Relaxed structures from a DFT study of these cases:
- H2 adsorbed on β-Si3N4(0001) with 6.0 OH and 6.0 NH per nm², carrying the product of O-H* + MoO2Br2 → O-MoO2Br* + HBr
- the reaction MoO2Br* + H2 → MoHO2* + HBr on β-Si3N4(0001) with 6.0 OH and 6.0 NH per nm², carrying the product of O-H* + MoO2Br2 → O-MoO2Br* + HBr
- the reaction MoO2Br* + H2 → MoHOBr(OH)* on β-Si3N4(0001) with 6.0 OH and 6.0 NH per nm², carrying the product of O-H* + MoO2Br2 → O-MoO2Br* + HBr

They can include metastable forms and reference structures, such as a clean host or a free molecule. Learned potentials proposed many of the starting structures, and made any amorphous part.

A slab (BrH35MoN60O11Si45), relaxed in r2SCAN+rVV10 with the first 60 atoms held:
153
Lattice="13.1581 0 0 -6.5791 11.3953 0 0 0 27.5" pbc="T T F"
H 10.907 0.976 6
H 6.859 1.361 6
H 1.971 1.461 6
H 4.328 4.775 6
H 0.28 5.159 6
H 8.55 5.26 6
H -2.251 8.573 6
H 6.859 8.958 6
H 1.971 9.058 6
H 4.546 1.866 6.36
H -0.657 2.727 6.36
H 9.268 3.005 6.359
H -2.033 5.664 6.36
H 5.922 6.525 6.36
H 2.69 6.803 6.359
H 4.546 9.463 6.36
H -0.657 10.323 6.36
H -3.89 10.602 6.359
N 8.772 0 7.197
Si 10.487 0.212 7.197
Si 7.731 1.378 7.197
Si 1.52 2.207 7.197
N -0.203 2.392 7.197
N 4.609 2.426 7.197
N 8.752 2.779 7.197
N 2.193 3.798 7.197
Si 3.908 4.011 7.197
Si 1.152 5.177 7.197
Si 8.099 6.006 7.197
N -1.97 6.225 7.197
N 6.376 6.19 7.197
N 2.173 6.577 7.197
N -4.386 7.597 7.197
Si -2.672 7.809 7.197
Si 7.731 8.975 7.197
Si 1.52 9.804 7.197
N -0.203 9.989 7.197
N 4.609 10.023 7.197
N -4.406 10.375 7.197
N 4.386 0 8.649
N 10.985 1.02 8.649
N 1.97 1.372 8.649
N 6.782 1.406 8.649
Si 5.059 1.591 8.649
Si -1.152 2.42 8.649
Si 9.251 3.586 8.649
N -2.193 3.798 8.649
N 4.406 4.818 8.649
N 0.203 5.205 8.649
N 8.549 5.171 8.649
Si -1.52 5.39 8.649
Si 5.427 6.218 8.649
Si 2.672 7.384 8.649
N 4.386 7.597 8.649
N -2.173 8.617 8.649
N 1.97 8.969 8.649
N 6.782 9.003 8.649
Si 5.059 9.188 8.649
Si -1.152 10.017 8.649
Si -3.908 11.183 8.649
N 8.776 0.003 10.119
Si 10.495 0.199 10.098
Si 7.737 1.387 10.102
Si 1.509 2.212 10.096
N -0.218 2.395 10.101
N 4.612 2.41 10.105
N 8.763 2.79 10.1
N 2.19 3.801 10.117
Si 3.912 4 10.096
Si 1.16 5.193 10.097
Si 8.083 6.006 10.099
N -1.968 6.207 10.1
N 6.358 6.189 10.099
N 2.182 6.593 10.099
N 8.771 7.594 10.12
Si -2.669 7.798 10.102
Si 7.738 8.984 10.095
Si 1.511 9.807 10.095
N -0.216 9.989 10.101
N 4.619 10.009 10.099
N -4.404 10.391 10.096
N 4.381 4.82 11.538
N 0.216 5.23 11.548
N 1.993 8.991 11.535
N 6.795 8.999 11.54
N 11.003 0.993 11.551
N 1.963 1.386 11.555
N 6.799 1.403 11.558
Si 5.074 1.581 11.572
Si -1.163 2.406 11.562
Si 9.241 3.599 11.565
N 8.522 5.171 11.55
Si -1.506 5.39 11.564
Si 5.411 6.202 11.56
Si 2.673 7.408 11.557
N -2.182 8.594 11.557
Si 5.08 9.181 11.56
Si -1.162 9.995 11.566
Si -3.908 11.194 11.558
N -2.194 11.387 11.64
N -2.193 3.798 11.669
N 4.39 7.597 11.663
N 4.58 2.471 12.943
N -0.142 9.966 12.929
N -4.429 10.318 12.923
Si 10.481 0.216 13.015
Si 7.728 1.335 13.014
Si 1.548 2.243 12.987
N -0.157 2.427 12.97
N 8.754 2.716 12.963
Si 3.902 4.023 13.009
Si 1.151 5.177 13.01
Si 8.108 6.006 13.018
N -2.016 6.249 12.97
N 6.406 6.202 12.968
N 2.173 6.55 12.968
Si -2.7 7.825 13.021
Si 7.723 8.952 13.007
Si 1.54 9.802 13.006
N 4.584 10.039 12.972
N 2.195 3.817 13.137
N 8.761 7.587 13.157
N 2.207 11.384 13.153
H 9.525 2.631 13.625
H -0.457 3.157 13.617
H -2.479 5.624 13.63
H 2.941 6.46 13.633
H 6.093 6.905 13.637
H 4.115 9.417 13.63
H -3.844 10.466 13.735
H 4.955 2.102 13.813
H -0.659 9.909 13.799
H 11.857 1.407 14.225
H 8.426 4.221 14.239
H -0.552 5.775 14.242
H 6.037 9.568 14.248
O 10.944 1.088 14.32
O 6.73 1.396 14.316
O 4.34 4.874 14.331
O 0.172 5.13 14.317
H 5.267 5.152 14.293
O 8.629 5.168 14.32
H 1.834 8.048 14.277
O -2.143 8.651 14.321
O 6.759 8.923 14.326
O 2.047 8.993 14.333
O 1.935 1.394 14.361
H -2.758 8.927 15.01
H 6.986 0.868 15.075
Mo 2.732 0.94 15.949
O -3.426 10.691 15.859
O 4.155 1.809 16.158
Br 1.267 1.302 17.81
